Relaxed structures: amorphous SiO2/HfO2 with an oxide layer of 50% Ac and 50% Nb

Each slab has the added oxide between SiO2 below and HfO2 above. Learned potentials melted, quenched and relaxed it. DFT then relaxed only its middle, for up to 12 steps.

A slab (Ac4Hf24Nb4O112Si24), relaxed in r2SCAN:
168
Lattice="10.5 0 0 0 10.5 0 0 0 30" pbc="T T F"
O 9.397 2.346 5.287
O 0.727 4.237 5.321
O 8.346 4.826 5.294
Si 9.644 3.925 5.689
O 1.41 1.772 5.757
O 10.32 10.194 5.778
O 6.551 6.678 5.901
O 3.377 3.662 5.965
Si 10.37 1.303 6.073
Si 1.814 3.294 6.167
O 2.364 9.515 6.282
Si 7.235 5.285 6.411
O 4.699 8.564 6.506
O 6.019 4.172 6.556
Si 0.819 9.331 6.733
O 4.219 6.012 6.826
Si 4.443 4.417 6.948
Si 5.361 7.169 6.893
O 0.429 7.787 7.061
O 9.6 4.135 7.276
Si 3.451 9.07 7.41
O 9.992 1.498 7.655
O 1.483 3.366 7.765
O 7.773 5.666 7.92
O 2.749 7.837 8.248
O 0.869 9.965 8.233
Si 0.24 4.218 8.395
Si 1.226 7.245 8.41
O 5.928 7.349 8.421
O 4.053 10.207 8.413
O 4.112 3.984 8.473
O 0.948 5.666 8.506
Si 10.428 0.563 8.908
Si 6.963 6.286 9.155
O 8.985 10.497 9.458
O 6.351 9.792 9.688
O 10.31 3.697 9.842
O 0.672 7.896 9.77
Si 4.519 4.647 9.879
O 6.06 5.153 9.89
Si 4.73 9.819 9.869
O 0.606 1.251 10.244
O 3.532 5.885 10.191
O 8.105 6.815 10.151
Si 7.742 10.152 10.434
O 4.201 8.434 10.527
O 4.224 0.422 10.956
Si 0.324 2.72 11.021
O 4.3 3.503 10.999
Si 3.646 7.095 11.276
O 7.329 0.831 11.445
O 8.329 8.998 11.41
Si 8.491 7.387 11.626
O 1.733 3.234 11.667
Ac 0.902 9.023 11.741
O 9.631 2.648 12.092
O 2.323 7.279 12.118
Si 3.265 3.262 12.205
O 4.811 6.608 12.32
O 9.866 7.236 12.449
Si 3.988 0.382 12.573
O 7.348 6.773 12.582
Si 6.942 0.828 13.015
O 3.56 1.901 13.002
O 2.889 9.926 13.187
O 5.461 0.187 13.306
O 3.704 4.362 13.348
O 6.994 2.419 13.398
Si 4.632 5.688 13.602
O 8.69 4.794 13.832
Nb 8.782 2.884 13.882
O 8.05 0.173 13.962
Si 7.512 5.97 13.959
O 6.079 5.261 14.197
O 10.392 2.113 14.446
O 1.532 4.385 14.599
O 3.779 6.355 14.818
Ac 0.071 6.321 14.984
O 8.067 6.934 15.098
Nb 2.898 4.138 15.721
O 8.29 2.798 15.821
O 4.699 3.197 15.825
O 5.101 8.726 15.906
Ac 7.741 9.272 15.895
O 10.277 8.521 16.013
O 1.248 0.271 16.212
Ac 3.749 0.47 16.154
Hf 0.057 1.921 16.408
Nb 4.118 7.329 16.495
O 2.068 2.706 16.568
O 6.179 0.757 16.702
O 2.381 8.529 16.681
Hf 6.419 2.77 16.827
Si 0.915 9.289 16.845
O 9.252 0.483 16.941
O 2.543 5.638 16.872
O 9.878 5.16 16.973
O 5.435 6.126 16.968
O 6.975 4.128 18.255
O 4.924 2.196 18.372
O 0.408 9.64 18.393
O 0.094 1.915 18.496
O 7.66 9.607 18.528
O 4.241 9.998 18.485
O 0.607 7.104 18.646
O 4.01 7.298 18.593
O 7.691 1.688 18.681
O 7.683 6.75 18.734
Hf 9.539 5.732 18.769
Hf 5.954 0.387 18.905
Nb 9.268 0.414 18.895
Hf 2.329 5.973 18.909
Hf 5.799 5.706 18.986
O 3.881 4.696 19.166
O 1.005 4.601 19.328
Hf 4.26 2.983 20.127
O 9.186 4.194 20.061
Hf 0.505 2.927 20.184
Hf 7.53 3.108 20.152
Hf 7.627 8.229 20.173
Hf 0.644 8.469 20.203
Hf 4.021 8.666 20.16
O 9.361 9.592 20.34
O 5.917 9.496 20.409
O 2.294 9.55 20.424
O 2.385 2.219 20.523
O 5.922 4.267 20.52
O 5.867 1.662 20.639
O 9.33 1.66 20.627
O 2.374 7.001 20.649
O 5.871 6.998 20.59
O 9.4 7.051 20.651
O 0.608 2.918 22.289
O 4.114 2.914 22.286
O 7.614 2.916 22.287
O 0.607 8.169 22.301
O 4.113 8.166 22.298
O 7.615 8.168 22.3
O 0.615 0.39 22.487
O 4.115 0.387 22.484
O 7.617 0.388 22.487
O 0.616 5.643 22.494
O 4.116 5.641 22.49
O 7.618 5.641 22.492
Hf 2.365 1.503 22.77
Hf 5.867 1.502 22.77
Hf 9.365 1.506 22.772
Hf 2.366 6.755 22.784
Hf 5.868 6.754 22.783
Hf 9.366 6.759 22.787
Hf 0.616 4.167 23.876
Hf 4.116 4.165 23.872
Hf 7.617 4.165 23.875
Hf 0.615 9.422 23.882
Hf 4.116 9.421 23.879
Hf 7.616 9.42 23.881
O 2.365 2.873 24.24
O 5.866 2.872 24.242
O 9.364 2.873 24.247
O 2.367 0.068 24.301
O 5.865 0.068 24.302
O 9.366 0.069 24.304
O 2.369 5.313 24.306
O 5.866 5.312 24.305
O 9.367 5.314 24.308
O 2.363 8.126 24.254
O 5.865 8.125 24.255
O 9.363 8.126 24.262

A slab (Ac4Hf24Nb4O112Si24), relaxed in r2SCAN:
168
Lattice="10.5 0 0 0 10.5 0 0 0 30" pbc="T T F"
O 9.19 0.723 5.423
O 6.332 1.3 5.402
O 3.861 0.31 5.566
O 1.359 10.039 5.649
O 3.289 8.157 5.829
O 3.444 5.372 5.982
Si 7.74 1.018 6.177
Si 2.856 9.693 6.212
Si 10.483 0.13 6.294
Si 4.929 1.329 6.256
O 4.402 2.863 6.336
Si 3.821 6.833 6.608
O 5.456 6.79 6.626
Si 3.469 4.04 6.931
O 7.414 4.981 6.895
O 1.947 3.514 6.981
O 8.003 7.577 6.992
O 7.447 10.14 6.958
O 9.841 3.925 7.13
O 0.426 1.409 7.164
O 7.867 2.301 7.163
O 9.927 9.384 7.168
Si 6.879 6.454 7.32
Si 0.567 2.962 7.556
Si 8.284 3.799 7.591
Si 8.409 9.022 7.596
O 5.157 0.792 7.79
O 3.045 9.826 7.842
O 3.082 6.84 8.087
O 3.98 4.497 8.437
O 5.314 8.679 8.61
Si 4.472 10.071 8.615
O 6.716 6.516 8.939
O 0.556 2.949 9.174
O 8.104 3.951 9.183
O 8.279 9.181 9.188
Si 3.401 5.816 9.262
Si 5.714 7.483 9.72
O 5.72 2.673 9.849
O 2.026 5.621 10.035
O 4.277 0.275 10.051
O 4.453 6.607 10.221
Si 7.024 3.558 10.356
Si 4.514 1.812 10.543
O 3.037 2.553 10.499
Si 1.359 2.696 10.612
Si 7.775 9.154 10.72
O 6.573 8.062 10.936
O 6.51 4.859 11.197
O 7.069 0.013 11.256
O 9.107 8.646 11.485
O 0.91 1.438 11.58
O 7.815 2.889 11.628
O 1.149 3.941 11.638
Si 1.516 5.562 11.588
O 0.172 6.433 11.817
O 5.023 1.627 12.095
Si 5.963 0.279 12.483
O 2.73 5.802 12.6
O 4.993 9.575 12.771
Nb 7.357 4.318 12.92
Nb 9.401 7.444 12.93
O 8.119 6.115 13.134
O 9.519 0.532 13.198
Si 0.488 1.156 13.154
Ac 3.338 3.541 13.597
O 6.926 0.652 13.751
O 5.851 4.083 13.876
O 8.347 8.809 13.932
O 1.545 0.201 13.96
O 0.577 2.546 13.995
Ac 4.191 7.86 14.142
Si 8.332 10.411 14.116
O 8.612 3.551 14.188
O 0.282 7.583 14.234
O 0.262 4.994 14.51
Si 10.115 3.543 14.9
O 3.571 1.6 14.974
Si 0.823 6.364 15.199
Si 2.451 0.474 15.327
O 2.439 6.433 15.269
O 8.594 0.332 15.673
O 3.196 9.569 15.728
O 2.535 3.928 15.785
O 5.75 8.714 15.861
O 4.982 6.263 16.005
O 9.827 3.134 16.406
Ac 7.136 3.181 16.593
O 1.808 1.115 16.685
O 0.226 6.466 16.657
O 4.84 3.847 16.817
Nb 3.433 5.369 16.763
O 7.709 5.577 16.79
O 8.508 8.139 17.049
Hf 6.49 7.241 17.075
Hf 3.437 2.395 17.17
O 4.992 1.097 17.304
Hf 4.604 9.667 17.311
Nb 8.459 10.038 17.398
Hf 9.292 6.257 17.935
O 2.863 6.687 17.927
O 6.762 9.527 18.085
O 2.8 4.095 18.24
O 7.972 1.274 18.301
O 5.088 7.885 18.394
O 10.024 9.998 18.404
O 10.033 4.612 18.849
Ac 0.008 2.169 18.923
O 3.289 9.516 18.894
O 6.893 3.754 19.016
O 7.261 6.796 19.108
O 3.152 1.897 19.276
O 10.225 7.164 19.513
Hf 3.361 7.253 19.808
Hf 6.539 8.857 20.003
Hf 6.814 1.95 20.087
O 4.646 5.593 20.066
O 5.721 0.193 20.178
Hf 3.265 4.008 20.18
Hf 10.458 9.074 20.19
O 1.131 0.318 20.32
Hf 6.752 5.24 20.332
O 2.078 5.73 20.34
Hf 3.084 0.267 20.383
Hf 0.061 5.316 20.642
O 8.573 2.471 20.741
O 8.481 8.908 20.713
O 5.131 3.069 20.789
O 1.337 3.388 20.752
O 1.758 8.341 20.777
O 4.906 8.2 20.856
O 8.574 5.3 21.012
O 3.298 1.569 22.378
O 6.801 1.568 22.378
O 10.302 1.568 22.377
O 3.299 6.818 22.382
O 6.798 6.82 22.382
O 10.302 6.819 22.381
O 3.3 4.091 22.574
O 6.8 4.091 22.572
O 10.299 4.09 22.57
O 3.303 9.343 22.571
O 6.799 9.34 22.575
O 10.299 9.34 22.572
Hf 1.549 2.973 22.862
Hf 5.049 2.973 22.863
Hf 8.55 2.972 22.862
Hf 1.55 8.223 22.865
Hf 5.048 8.222 22.868
Hf 8.55 8.223 22.866
Hf 3.301 0.307 23.96
Hf 6.8 0.306 23.961
Hf 10.3 0.307 23.958
Hf 3.299 5.557 23.963
Hf 6.8 5.557 23.961
Hf 10.3 5.556 23.96
O 1.548 1.597 24.335
O 5.051 1.591 24.33
O 8.549 1.593 24.331
O 1.549 6.847 24.338
O 5.047 6.842 24.337
O 8.55 6.843 24.335
O 1.547 4.405 24.389
O 5.051 4.401 24.392
O 8.55 4.403 24.39
O 1.551 9.657 24.388
O 5.049 9.651 24.396
O 8.55 9.653 24.393

A slab (Ac4Hf24Nb4O112Si24), relaxed in r2SCAN:
168
Lattice="10.5 0 0 0 10.5 0 0 0 30" pbc="T T F"
O 3.067 4.83 5.346
O 4.667 7.1 5.414
O 5.625 4.54 5.466
O 2.52 8.545 5.541
O 5.421 1.825 5.727
O 1.335 2.779 5.755
O 0.708 10.421 5.798
Si 4.436 5.567 5.86
O 0.04 7.7 5.876
O 4.965 9.688 5.859
O 9.241 5.176 5.986
O 3.071 0.876 6.247
O 7.597 3.036 6.225
Si 4.02 8.399 6.15
Si 5.995 3.208 6.331
Si 1.106 8.886 6.258
Si 1.522 1.25 6.361
Si 2.011 4.146 6.388
Si 4.64 0.647 6.492
Si 10.241 6.297 6.654
O 1.077 5.396 6.842
Si 8.636 4.002 6.956
O 4.352 5.691 7.481
O 9.753 3.099 7.697
O 2.792 3.655 7.741
O 3.855 8.33 7.78
O 1.115 1.322 7.906
O 5.402 3.393 7.855
O 1.316 8.785 7.885
O 5.012 0.699 8.076
O 7.817 4.798 8.112
O 9.558 6.74 8.073
Si 4.153 4.334 8.34
Si 10.461 2.067 8.714
Si 2.661 8.774 8.802
Si 8.626 5.834 9.042
Si 4.379 0.553 9.542
O 2.984 10.207 9.465
O 9.498 1.122 9.622
O 0.894 2.938 9.75
O 3.641 4.943 9.77
O 9.702 4.96 9.886
O 2.633 7.561 9.893
O 4.175 2.091 10.05
O 7.724 6.624 10.14
Si 2.827 6.106 10.587
O 5.271 10.244 10.661
Si 9.835 0.631 11.153
O 1.339 5.771 11.196
Si 1.154 2.678 11.322
O 9.716 9.552 11.339
Si 10.333 5.084 11.366
O 0.868 1.097 11.517
Si 4.117 2.652 11.588
Si 7.797 6.591 11.796
O 2.598 3.089 11.884
O 5.07 3.898 11.907
O 3.794 6.289 11.9
O 0.115 3.663 12.078
O 9.129 5.748 12.213
O 8.939 1.344 12.299
Si 4.957 10.347 12.258
O 6.412 6.02 12.38
O 4.503 1.396 12.496
O 8.023 8.025 12.488
Si 4.967 5.343 12.665
Si 9.427 8.804 12.782
O 3.871 9.376 12.974
O 0.172 7.926 13.176
O 6.148 10.151 13.377
Si 9.231 1.044 13.893
Ac 2.326 7.421 13.862
O 9.136 9.886 14.006
O 4.468 5.288 14.17
O 0.259 1.409 14.387
O 8.175 1.813 14.781
O 0.926 5.621 14.848
Nb 4.971 9.872 14.885
O 3.832 0.812 15.193
O 1.488 9.566 15.218
Nb 1.842 0.886 15.409
O 4.12 8.286 15.483
O 2.087 3.095 15.698
Nb 0.989 4.512 16.25
Ac 4.487 4.07 16.42
O 6.046 9.7 16.385
O 9.719 3.908 16.566
Hf 8.368 2.459 16.668
O 6.375 2.651 16.758
Ac 10.013 9.002 16.868
O 5.525 6.142 17.146
O 1.801 0.799 17.163
O 9.304 0.752 17.15
O 2.349 5.481 17.199
O 9.147 6.735 17.431
Hf 5.059 8.02 17.37
Ac 5.927 0.848 18.526
O 3.824 2.107 18.732
O 6.573 7.952 18.661
O 3.949 9.752 18.73
O 8.092 2.352 18.787
O 0.509 4.744 18.912
O 4.002 7.236 18.928
O 0.73 7.256 18.91
O 0.524 9.899 18.972
O 7.953 10.005 19.01
O 0.633 1.997 19.086
O 4.196 4.725 19.063
O 7.678 5.11 19.113
Nb 9.489 6.019 19.058
Hf 2.328 0.83 19.25
Hf 2.35 5.987 19.29
Hf 9.445 0.847 19.414
Hf 5.828 6.008 19.377
O 9.168 7.472 20.297
O 5.947 2.328 20.459
Hf 4.15 3.275 20.504
Hf 7.678 3.469 20.521
Hf 0.619 8.601 20.528
Hf 4.091 8.654 20.532
Hf 7.438 8.74 20.488
Hf 0.603 3.367 20.576
O 2.405 2.193 20.827
O 2.369 7.461 20.785
O 9.35 2.232 20.937
O 2.304 4.742 20.908
O 9.44 4.782 20.943
O 5.783 7.39 20.879
O 2.348 9.998 20.903
O 5.807 9.969 20.904
O 5.899 4.739 21.007
O 9.437 9.954 21.035
O 0.616 3.605 22.641
O 4.113 3.603 22.642
O 7.613 3.604 22.641
O 0.615 8.855 22.639
O 4.113 8.853 22.64
O 7.615 8.854 22.638
O 0.616 0.882 22.834
O 4.115 0.881 22.835
O 7.614 0.881 22.833
O 0.616 6.131 22.835
O 4.115 6.13 22.837
O 7.616 6.13 22.834
Hf 2.364 5.017 23.126
Hf 5.865 5.017 23.126
Hf 9.365 5.018 23.125
Hf 2.365 10.268 23.124
Hf 5.864 10.268 23.123
Hf 9.365 10.269 23.122
Hf 0.616 2.353 24.224
Hf 4.115 2.353 24.225
Hf 7.615 2.353 24.224
Hf 0.615 7.605 24.224
Hf 4.116 7.603 24.225
Hf 7.616 7.603 24.221
O 2.366 1.206 24.648
O 5.865 1.208 24.648
O 9.364 1.206 24.647
O 2.362 3.648 24.601
O 5.864 3.649 24.6
O 9.365 3.647 24.597
O 2.365 6.457 24.65
O 5.867 6.458 24.648
O 9.365 6.456 24.649
O 2.363 8.898 24.598
O 5.866 8.899 24.597
O 9.363 8.898 24.595

A slab (Ac4Hf24Nb4O112Si24), relaxed in r2SCAN:
168
Lattice="10.5 0 0 0 10.5 0 0 0 30" pbc="T T F"
O 4.816 9.271 5.247
O 5.303 1.534 5.374
O 2.946 6.941 5.471
O 7.318 10.379 5.459
O 1.127 8.597 5.562
O 5.71 4.229 5.675
Si 5.718 0.02 5.821
O 1.994 0.681 5.891
O 0.053 6.23 6.038
O 5.503 6.865 5.956
Si 4.252 7.87 5.963
O 3.381 3.003 6.222
O 7.854 5.862 6.173
Si 1.434 7.113 6.157
O 9.991 10.393 6.165
O 0.699 2.908 6.331
Si 5.011 2.874 6.256
O 8.59 2.023 6.448
Si 1.025 9.971 6.39
Si 8.499 0.38 6.471
Si 6.28 5.552 6.462
Si 2.096 2.129 6.647
Si 9.253 5.872 7.006
Si 9.8 2.844 7.178
O 5.594 0.103 7.444
O 3.852 8.416 7.43
O 9.397 4.352 7.544
O 5.571 2.79 7.8
O 1.685 7.072 7.776
O 1.512 9.627 7.92
O 8.112 10.235 7.914
O 6.005 5.307 8.063
O 2.183 1.842 8.252
O 9.069 6.907 8.269
Si 2.499 8.381 8.312
O 10.091 1.973 8.515
Si 6.66 10.375 8.626
Si 5.738 3.947 8.939
Si 1.024 1.992 9.388
O 6.969 1.176 9.543
O 6.078 9.241 9.631
O 4.318 3.841 9.714
Si 9.068 6.957 9.884
O 2.836 8.428 9.866
O 2.763 5.817 9.989
O 1.61 3.357 10.148
O 6.861 3.706 10.053
O 0.828 0.786 10.442
O 7.594 7.367 10.405
O 10.329 7.873 10.43
Si 2.949 4.263 10.466
O 9.354 5.532 10.629
Si 7.302 2.24 10.679
Si 3.249 7.148 10.765
Si 6.259 8.189 10.862
O 4.867 7.228 10.995
O 8.812 2.617 11.182
O 8.943 10.464 11.742
Si 10.499 0.285 11.774
O 6.355 1.903 11.944
Si 0.611 7.885 11.87
O 3.286 4.336 12.041
O 2.159 7.254 12.021
Si 9.3 5.5 12.248
O 0.759 9.42 12.338
O 6.474 8.726 12.357
Si 9.462 2.681 12.693
O 0.18 1.594 12.796
O 10.166 4.197 12.783
O 10.263 6.772 12.79
O 7.824 5.49 12.864
Ac 5.614 3.826 13.176
Ac 7.39 0.279 13.599
O 8.347 2.533 13.805
Ac 1.939 4.879 14.021
O 3.362 2.818 14.182
Ac 6.992 7.237 14.395
O 4.127 5.676 14.598
O 8.812 8.798 14.717
O 5.661 1.882 15.013
O 5.809 9.472 15.168
O 6.343 4.716 15.44
Nb 3.989 2.052 15.694
O 0.12 10.292 15.926
Si 9.65 9.019 16.068
O 3.51 0.175 16.273
O 8.405 6.133 16.346
O 1.82 2.393 16.37
O 2.027 5.335 16.513
O 5.753 7.283 16.516
Hf 4.395 5.73 16.561
O 0.039 7.718 16.651
O 3.38 7.716 16.694
Nb 4.918 9.023 16.681
O 4.13 3.547 16.904
Nb 7.475 4.6 16.903
O 8.537 3.005 16.978
Hf 1.571 0.521 17.079
O 8.512 9.046 17.285
Hf 1.763 7.109 17.748
Hf 2.296 3.646 18.002
O 6 5.165 17.997
Hf 9.043 7.041 18.135
O 1.71 9.251 18.136
O 5.784 9.571 18.205
O 10.478 0.738 18.509
Nb 9.279 2.143 18.544
O 3.22 5.692 18.523
O 2.63 1.566 18.617
O 7.61 1.13 18.726
O 0.336 3.49 18.678
O 8.434 5.101 18.691
O 0.212 6.183 18.838
Hf 7.698 9.512 19.206
O 7.325 7.475 19.257
O 9.625 8.658 19.538
O 2.136 7.618 19.941
Hf 0.95 9.245 19.949
O 2.986 3.663 20.024
Hf 6.676 5.541 20.02
O 6.359 3.576 20.107
Hf 10.004 4.691 20.227
O 8.955 2.795 20.279
Hf 3.118 1.729 20.547
Hf 3.019 5.839 20.526
Hf 6.816 1.792 20.616
O 4.939 0.979 20.769
O 7.942 0.012 20.943
O 1.642 0.315 20.969
O 4.927 5.762 21.016
O 1.216 5.221 21.12
O 8.393 5.474 21.098
O 6.62 1.65 22.707
O 10.124 1.649 22.711
O 3.124 1.653 22.705
O 3.126 6.903 22.713
O 6.622 6.9 22.716
O 10.121 6.899 22.716
O 3.119 4.377 22.908
O 6.62 4.375 22.907
O 10.124 4.372 22.907
O 3.12 9.628 22.911
O 6.622 9.622 22.906
O 10.121 9.624 22.902
Hf 1.37 0.24 23.192
Hf 4.873 0.237 23.193
Hf 8.371 0.238 23.192
Hf 1.371 5.488 23.2
Hf 4.87 5.49 23.201
Hf 8.373 5.489 23.198
Hf 3.121 2.9 24.293
Hf 6.619 2.902 24.291
Hf 10.122 2.903 24.294
Hf 3.121 8.153 24.297
Hf 6.622 8.151 24.298
Hf 10.122 8.155 24.295
O 1.379 1.607 24.666
O 4.873 1.607 24.665
O 8.364 1.61 24.663
O 1.369 4.047 24.726
O 4.867 4.047 24.721
O 8.373 4.049 24.718
O 1.377 6.86 24.669
O 4.872 6.857 24.675
O 8.373 6.859 24.671
O 1.367 9.3 24.72
O 4.873 9.297 24.719
O 8.372 9.301 24.719

A slab (Ac4Hf24Nb4O112Si24), relaxed in r2SCAN:
168
Lattice="10.5 0 0 0 10.5 0 0 0 30" pbc="T T F"
O 3.835 1.949 5.338
O 5.42 7.312 5.337
O 4.566 9.791 5.42
O 7.179 9.641 5.498
O 4.214 4.76 5.585
O 2.009 0.063 5.771
O 0.617 8.298 5.829
O 9.753 10.49 5.83
O 2.869 7.014 5.876
Si 5.799 8.831 5.903
Si 3.579 0.453 5.981
O 0.619 5.64 5.964
Si 4.319 6.324 6.08
O 7.817 1.751 6.187
Si 3.627 3.347 6.184
Si 8.202 0.136 6.31
Si 0.658 9.84 6.326
O 2.006 3.444 6.362
Si 1.352 7.005 6.424
O 9.778 3.491 6.472
Si 0.667 4.243 6.794
Si 8.435 2.931 7.172
O 5.976 8.555 7.496
O 3.978 0.544 7.559
O 4.425 3.103 7.58
O 7.401 4.099 7.695
O 4.625 6.351 7.683
O 0.725 9.852 7.935
O 8.092 10.269 7.905
O 1.272 7.04 8.058
Si 4.677 1.736 8.418
O 0.771 4.534 8.393
O 8.822 2.155 8.539
Si 5.634 7.336 8.509
O 6.238 1.427 8.742
Si 7.788 0.97 8.953
O 6.863 6.361 8.959
Si 7.111 4.755 9.197
Si 1.219 5.896 9.188
O 1.546 1.377 9.316
Si 1.34 10.253 9.353
O 5.009 8.393 9.678
O 4.2 0.995 9.825
O 2.688 9.446 9.758
O 2.677 5.735 9.912
O 8.444 4.575 10.075
Si 4.223 9.824 10.142
O 5.975 4.058 10.159
O 7.974 0.418 10.44
O 0.205 6.226 10.405
O 0.051 3.206 10.501
O 0.274 9.969 10.526
Si 1.379 2.321 10.612
O 2.647 3.291 10.746
Si 9.203 3.709 11.184
Si 2.872 4.812 11.231
O 4.726 10.048 11.683
Si 5.639 3.902 11.806
O 8.42 2.493 11.89
Si 8.22 0.876 11.971
O 1.223 1.48 11.982
O 4.287 4.841 11.967
Si 0.226 5.955 12.015
O 5.172 2.335 12.081
Si 0.531 10.477 12.063
O 1.719 5.245 12.333
O 9.647 4.743 12.377
O 9.505 0.176 12.629
Si 5.302 0.786 12.569
O 6.899 0.535 12.836
O 6.715 4.418 12.848
O 1.58 9.611 12.836
O 10.391 7.166 12.933
O 4.554 0.595 14.024
Ac 1.35 8.113 14.519
Ac 8.245 4.787 14.73
O 3.103 6.245 14.904
Ac 2.025 3.812 15.045
O 0.293 5.34 15.197
O 9.835 2.578 15.323
O 10.492 10.123 15.265
Nb 5.295 0.306 15.767
O 6.358 1.839 15.851
O 6.005 6.675 15.908
O 6.402 9.445 15.965
O 4.319 4.304 16.148
O 9.052 6.729 16.132
Nb 10.262 1.055 16.294
Nb 4.298 6.366 16.319
O 1.535 1.488 16.816
O 3.629 8.173 16.83
Nb 0.172 6.062 17.02
O 0.988 7.72 17.003
Hf 5.584 3.159 17.122
O 7.203 4.266 17.052
O 4.168 0.815 17.179
O 1.63 4.695 17.21
O 9.016 0.357 17.616
Ac 7.726 8.083 17.612
O 3.874 6.098 18.369
O 9.406 5.836 18.502
Hf 2.591 7.986 18.521
Hf 2.646 1.252 18.634
O 3.949 3.059 18.596
O 1.767 9.861 18.844
O 6.639 10.03 18.849
O 6.496 2.699 18.937
O 9.062 2.85 18.928
O 6.645 6.243 18.916
O 1.379 6.375 19.04
O 1.433 2.82 19.059
Hf 7.927 1.111 19.181
Hf 7.857 4.537 19.157
Hf 2.523 4.587 19.16
O 4.148 8.258 19.842
O 9.535 8.254 19.832
O 4.117 0.945 20.1
Hf 5.269 6.415 20.302
Hf 5.113 2.83 20.445
Hf 10.472 2.825 20.442
Hf 10.378 6.45 20.411
Hf 0.307 9.776 20.422
Hf 5.422 9.807 20.41
O 9.385 0.826 20.462
O 4.05 4.661 20.569
O 9.268 4.681 20.683
O 6.555 4.487 20.815
O 1.355 1.088 20.866
O 6.585 1.121 20.914
O 1.295 4.572 20.855
O 1.348 8.072 20.926
O 6.44 8.059 20.929
O 0.152 2.82 22.524
O 5.398 2.836 22.522
O 0.156 6.324 22.525
O 5.401 6.326 22.523
O 0.149 9.829 22.518
O 5.399 9.824 22.515
O 2.676 2.83 22.722
O 7.926 2.83 22.717
O 2.679 6.327 22.718
O 7.931 6.324 22.712
O 2.676 9.829 22.71
O 7.923 9.825 22.722
Hf 1.561 1.078 23.004
Hf 6.814 1.078 23.004
Hf 1.563 4.579 23.01
Hf 6.81 4.579 23.007
Hf 1.563 8.079 23.002
Hf 6.812 8.073 23.004
Hf 4.147 2.83 24.108
Hf 9.397 2.825 24.106
Hf 4.149 6.329 24.108
Hf 9.396 6.324 24.105
Hf 4.147 9.828 24.099
Hf 9.399 9.825 24.103
O 0.19 1.073 24.478
O 3 1.077 24.529
O 5.439 1.08 24.471
O 8.25 1.079 24.531
O 0.19 4.574 24.48
O 2.999 4.581 24.539
O 5.441 4.581 24.482
O 8.249 4.579 24.534
O 0.191 8.08 24.472
O 3 8.082 24.529
O 5.441 8.079 24.475
O 8.25 8.071 24.531
